Relaxed structures from a DFT study of an adatom of In on free-standing monolayer InSe

They can include metastable forms and reference structures, such as a clean host or a free molecule. Learned potentials proposed many of the starting structures, and made any amorphous part.

A slab (In73Se72, charge +1), relaxed in rev-vdW-DF2:
145
Lattice="24.2958 0 0 -12.1479 21.0408 0 0 0 21" pbc="T T F"
Se 0 2.395 6.731
Se -10.075 19.844 6.73
Se 10.074 19.843 6.731
Se 4.066 2.349 6.796
Se 8.106 2.339 6.83
Se 12.148 2.337 6.836
Se 16.19 2.339 6.832
Se 20.23 2.347 6.799
Se 10.125 5.846 6.836
Se 14.171 5.846 6.836
Se -2.03 5.863 6.819
Se 2.03 5.864 6.818
Se 6.079 5.851 6.831
Se 18.217 5.85 6.832
Se 12.148 9.349 6.836
Se -4.051 9.355 6.835
Se 0 9.359 6.83
Se 4.05 9.356 6.834
Se 8.098 9.352 6.836
Se 16.198 9.351 6.836
Se -6.071 12.854 6.834
Se -2.023 12.859 6.835
Se 2.024 12.859 6.835
Se 6.071 12.855 6.835
Se 10.12 12.851 6.831
Se 14.175 12.851 6.831
Se 12.147 16.345 6.796
Se -8.085 16.35 6.816
Se -4.042 16.361 6.829
Se 0 16.364 6.835
Se 4.043 16.361 6.83
Se 8.085 16.351 6.818
Se -6.054 19.867 6.815
Se -2.019 19.871 6.834
Se 2.021 19.871 6.835
Se 6.056 19.868 6.819
In -0.001 0 7.856
In 4.062 0.004 8.057
In 8.111 0.003 8.119
In 12.148 0.002 8.128
In 16.185 0.003 8.121
In 20.236 0.004 8.062
In 2.034 3.515 8.059
In 6.088 3.515 8.111
In 10.129 3.511 8.126
In 14.167 3.511 8.127
In 18.208 3.515 8.113
In 22.263 3.515 8.061
In 0 7.025 8.109
In 4.058 7.023 8.12
In 8.105 7.017 8.126
In 12.148 7.014 8.128
In 16.191 7.016 8.127
In 20.238 7.022 8.121
In -6.075 10.519 8.128
In -2.025 10.524 8.125
In 2.025 10.524 8.125
In 6.075 10.52 8.128
In 10.124 10.513 8.126
In 14.172 10.513 8.126
In -4.046 14.025 8.124
In 0 14.027 8.126
In 4.046 14.025 8.125
In 8.095 14.015 8.121
In 12.148 14.011 8.111
In 16.201 14.015 8.119
In -6.064 17.528 8.107
In -2.021 17.533 8.124
In 2.021 17.533 8.125
In 6.064 17.528 8.11
In 10.121 17.522 8.06
In 14.175 17.521 8.057
In -0.001 0 10.638
In 4.103 0.038 10.867
In 8.11 0.004 10.927
In 12.148 0.002 10.935
In 16.187 0.004 10.929
In 20.198 0.036 10.873
In 2.082 3.532 10.87
In 6.103 3.524 10.92
In 10.131 3.511 10.933
In 14.165 3.511 10.934
In 18.194 3.523 10.923
In 22.215 3.532 10.872
In 0 7.019 10.915
In 4.058 7.021 10.928
In 8.106 7.018 10.933
In 12.148 7.014 10.936
In 16.19 7.018 10.934
In 20.238 7.021 10.929
In -6.075 10.519 10.935
In -2.024 10.522 10.932
In 2.024 10.522 10.932
In 6.075 10.52 10.935
In 10.123 10.512 10.934
In 14.173 10.512 10.934
In -4.048 14.026 10.931
In 0 14.027 10.933
In 4.048 14.027 10.932
In 8.096 14.016 10.928
In 12.148 13.994 10.921
In 16.2 14.015 10.927
In -6.069 17.531 10.913
In -2.023 17.533 10.931
In 2.023 17.533 10.932
In 6.07 17.531 10.915
In 10.131 17.473 10.871
In 14.167 17.469 10.867
Se 0.002 2.279 12.077
Se -10.17 19.899 12.071
Se 10.176 19.901 12.08
Se 4.055 2.34 12.199
Se 8.101 2.338 12.221
Se 12.148 2.337 12.228
Se 16.195 2.338 12.223
Se 20.242 2.341 12.202
Se -2.02 5.828 12.204
Se 2.021 5.828 12.203
Se 6.075 5.846 12.222
Se 10.123 5.845 12.227
Se 14.172 5.845 12.228
Se 18.221 5.846 12.223
Se -4.047 9.35 12.225
Se 0 9.343 12.219
Se 4.047 9.349 12.225
Se 8.098 9.352 12.228
Se 12.148 9.351 12.228
Se 16.198 9.352 12.228
Se -6.074 12.861 12.224
Se -2.025 12.858 12.224
Se 2.025 12.858 12.224
Se 6.075 12.861 12.225
Se 10.123 12.856 12.222
Se 14.174 12.856 12.222
Se -8.11 16.376 12.201
Se -4.057 16.37 12.218
Se 0 16.366 12.224
Se 4.057 16.37 12.22
Se 8.112 16.377 12.203
Se 12.149 16.359 12.2
Se -6.09 19.876 12.201
Se -2.027 19.871 12.224
Se 2.027 19.871 12.225
Se 6.091 19.877 12.204
In -12.125 21.034 14.27

A slab (In73Se72, net moment 1 μB), relaxed in rev-vdW-DF2:
145
Lattice="24.2958 0 0 -12.1479 21.0408 0 0 0 21" pbc="T T F"
Se 4.069 2.349 6.825
Se 20.227 2.35 6.824
Se 0 2.4 6.753
Se -2.031 5.867 6.848
Se 2.031 5.867 6.848
Se -8.082 16.348 6.847
Se 8.082 16.348 6.846
Se 12.148 16.342 6.823
Se -10.07 19.841 6.755
Se 10.07 19.841 6.753
Se -6.052 19.866 6.848
Se 6.051 19.866 6.846
Se 8.107 2.339 6.864
Se 12.148 2.337 6.869
Se 16.188 2.339 6.863
Se 10.125 5.846 6.869
Se 14.17 5.846 6.869
Se 6.079 5.852 6.863
Se 18.217 5.852 6.863
Se 12.148 9.349 6.869
Se -4.05 9.357 6.867
Se 0 9.361 6.862
Se 4.05 9.357 6.867
Se 8.098 9.351 6.869
Se 16.198 9.352 6.869
Se 10.12 12.85 6.863
Se 14.176 12.85 6.864
Se -6.069 12.854 6.867
Se -2.023 12.859 6.868
Se 2.023 12.859 6.868
Se 6.069 12.854 6.867
Se -4.041 16.36 6.862
Se 0 16.363 6.868
Se 4.04 16.36 6.862
Se -2.019 19.87 6.867
Se 2.018 19.87 6.867
In 0 0 7.865
In 4.062 0.004 8.087
In 20.233 0.004 8.083
In 2.034 3.515 8.086
In 6.088 3.515 8.143
In 18.207 3.515 8.142
In 22.261 3.516 8.085
In 0 7.026 8.14
In 12.148 14.01 8.142
In -6.064 17.528 8.14
In 6.063 17.528 8.139
In 10.12 17.519 8.083
In 14.175 17.52 8.085
In 8.112 0.003 8.153
In 12.148 0.001 8.161
In 16.184 0.003 8.152
In 10.129 3.511 8.159
In 14.166 3.511 8.159
In 4.058 7.023 8.152
In 8.105 7.017 8.159
In 12.148 7.014 8.161
In 16.191 7.017 8.159
In 20.238 7.024 8.152
In -6.075 10.52 8.161
In -2.025 10.524 8.158
In 2.025 10.524 8.158
In 6.075 10.519 8.161
In 10.124 10.513 8.159
In 14.172 10.513 8.159
In -4.046 14.025 8.157
In 0 14.027 8.159
In 4.046 14.024 8.157
In 8.094 14.014 8.151
In 16.202 14.014 8.152
In -2.021 17.532 8.158
In 2.021 17.532 8.157
In 0 0.002 10.649
In 4.101 0.039 10.901
In 20.191 0.04 10.897
In 2.083 3.532 10.9
In 22.212 3.532 10.899
In 0 7.019 10.947
In -6.07 17.531 10.948
In 6.069 17.531 10.946
In 10.13 17.466 10.897
In 14.165 17.469 10.899
In 8.11 0.003 10.962
In 12.148 0.001 10.97
In 16.185 0.003 10.961
In 6.102 3.523 10.954
In 10.131 3.511 10.968
In 14.165 3.511 10.968
In 18.193 3.523 10.954
In 4.057 7.021 10.962
In 8.106 7.018 10.968
In 12.148 7.014 10.971
In 16.19 7.018 10.968
In 20.238 7.022 10.962
In -6.075 10.52 10.97
In -2.024 10.522 10.966
In 2.024 10.522 10.966
In 6.075 10.52 10.97
In 10.123 10.511 10.968
In 14.173 10.512 10.968
In -4.047 14.027 10.966
In 0 14.027 10.968
In 4.047 14.026 10.966
In 8.095 14.015 10.961
In 12.148 13.994 10.954
In 16.2 14.016 10.962
In -2.023 17.533 10.966
In 2.023 17.533 10.966
Se -0.001 2.276 12.098
Se -10.178 19.902 12.096
Se 10.173 19.901 12.091
Se 4.055 2.341 12.232
Se 20.24 2.341 12.231
Se -2.02 5.828 12.234
Se 2.02 5.828 12.235
Se -8.111 16.377 12.235
Se 8.11 16.377 12.234
Se 12.147 16.358 12.231
Se -6.09 19.876 12.235
Se 6.089 19.876 12.233
Se 8.101 2.338 12.255
Se 12.148 2.337 12.262
Se 16.195 2.338 12.255
Se 6.075 5.847 12.255
Se 10.124 5.845 12.261
Se 14.172 5.845 12.261
Se 18.22 5.847 12.255
Se -4.047 9.35 12.259
Se 0 9.343 12.253
Se 4.047 9.35 12.259
Se 8.098 9.352 12.262
Se 12.148 9.351 12.262
Se 16.198 9.352 12.262
Se -6.074 12.861 12.259
Se -2.025 12.858 12.259
Se 2.025 12.858 12.258
Se 6.074 12.861 12.258
Se 10.122 12.856 12.254
Se 14.174 12.856 12.255
Se -4.057 16.369 12.253
Se 0 16.365 12.259
Se 4.057 16.369 12.252
Se -2.027 19.87 12.259
Se 2.027 19.87 12.259
In 12.134 21.028 14.247

A slab (In73Se72, charge -1), relaxed in rev-vdW-DF2:
145
Lattice="24.2958 0 0 -12.1479 21.0408 0 0 0 21" pbc="T T F"
Se 16.085 2.258 6.58
Se 18.23 5.963 6.63
Se 14.164 5.847 6.748
Se 4.024 2.335 6.818
Se 8.075 2.339 6.807
Se 12.114 2.334 6.776
Se 20.149 2.361 6.847
Se 1.99 5.836 6.838
Se 6.043 5.837 6.826
Se 10.099 5.84 6.785
Se -0.02 9.328 6.844
Se 4.026 9.336 6.829
Se 8.074 9.343 6.805
Se -4.05 9.374 6.806
Se 12.128 9.355 6.772
Se 16.178 9.4 6.759
Se 2.014 12.846 6.832
Se 6.057 12.846 6.822
Se -6.078 12.886 6.792
Se -2.024 12.866 6.815
Se 10.104 12.857 6.805
Se 14.157 12.883 6.78
Se -8.109 16.378 6.808
Se -4.05 16.372 6.807
Se 0.001 16.361 6.818
Se 4.053 16.363 6.83
Se 8.077 16.354 6.815
Se 12.133 16.381 6.8
Se 2.017 19.847 6.792
Se -10.121 19.862 6.777
Se -6.083 19.877 6.811
Se -2.036 19.867 6.795
Se -0.048 2.355 6.858
Se -2.07 5.811 6.874
Se 6.126 19.896 6.913
Se 10.027 19.916 6.927
In 14.21 3.474 8.003
In 17.981 3.613 8.049
In 12.15 7.003 8.048
In 16.226 7.02 7.998
In 8.098 0.001 8.092
In 12.15 0.002 8.069
In 16.175 0.054 8.051
In 1.992 3.494 8.122
In 6.053 3.494 8.107
In 10.117 3.503 8.083
In -0.053 6.98 8.136
In 4.014 6.998 8.121
In 8.086 7.001 8.092
In 20.18 7.014 8.092
In -2.044 10.525 8.11
In 2.001 10.504 8.122
In 6.055 10.505 8.107
In 10.112 10.508 8.079
In 14.156 10.533 8.058
In 18.209 10.535 8.068
In -4.053 14.033 8.096
In -0.008 14.03 8.113
In 4.038 14.024 8.114
In 8.083 14.021 8.105
In 12.135 14.035 8.079
In 16.185 14.032 8.081
In -6.077 17.538 8.094
In -2.024 17.54 8.097
In 2.023 17.539 8.11
In 6.072 17.539 8.13
In 10.097 17.534 8.093
In 14.159 17.544 8.094
In -12.146 21.037 8.059
In -8.117 21.037 8.096
In 22.16 3.462 8.213
In 20.197 0.151 8.277
In 14.323 3.49 10.818
In 16.215 7.022 10.808
In -12.11 21.029 10.844
In 8.118 0.005 10.898
In 12.179 0.016 10.875
In 16.247 0.07 10.866
In 2.025 3.49 10.928
In 6.082 3.492 10.914
In 10.169 3.501 10.888
In 18.606 3.585 10.866
In -0.069 6.949 10.94
In 4.016 6.991 10.928
In 8.095 6.995 10.898
In 12.158 6.995 10.853
In 20.179 7.062 10.913
In -2.035 10.533 10.915
In 1.994 10.495 10.929
In 6.056 10.496 10.913
In 10.118 10.494 10.885
In 14.166 10.519 10.863
In 18.199 10.546 10.876
In -4.048 14.037 10.903
In 0.001 14.041 10.918
In 4.036 14.016 10.921
In 8.086 13.999 10.912
In 12.159 13.992 10.885
In 16.189 14.033 10.888
In 10.151 17.396 10.89
In -10.126 17.536 10.905
In -6.065 17.538 10.9
In -2.01 17.549 10.904
In 6.083 17.515 10.93
In 2.047 17.56 10.915
In -8.094 21.035 10.907
In 21.672 3.486 11.018
In 20.264 0.082 11.127
Se -0.115 2.365 12.035
Se 12.234 2.361 12.129
Se 16.395 2.412 12.095
Se 14.197 5.835 12.099
Se 16.177 9.363 12.139
Se 10.208 19.745 12.142
Se 4.061 2.322 12.214
Se 8.13 2.34 12.186
Se 1.996 5.822 12.227
Se 6.067 5.834 12.197
Se 10.136 5.843 12.171
Se -2.125 5.852 12.227
Se 18.163 5.936 12.204
Se -0.032 9.322 12.205
Se 4.033 9.334 12.211
Se 8.094 9.335 12.187
Se 12.15 9.332 12.155
Se -4.077 9.412 12.193
Se 2.011 12.844 12.208
Se 6.062 12.834 12.204
Se 10.127 12.832 12.178
Se 14.176 12.844 12.179
Se -6.084 12.881 12.181
Se -2.025 12.878 12.203
Se 4.046 16.348 12.213
Se 8.104 16.324 12.223
Se 12.185 16.305 12.207
Se -8.095 16.37 12.183
Se -4.039 16.378 12.19
Se 0.013 16.386 12.198
Se 6.039 19.839 12.218
Se -10.117 19.87 12.206
Se -6.059 19.875 12.188
Se -1.998 19.89 12.182
Se 2.064 19.915 12.164
Se 20.652 1.919 12.988
In 22.948 0.854 14.42
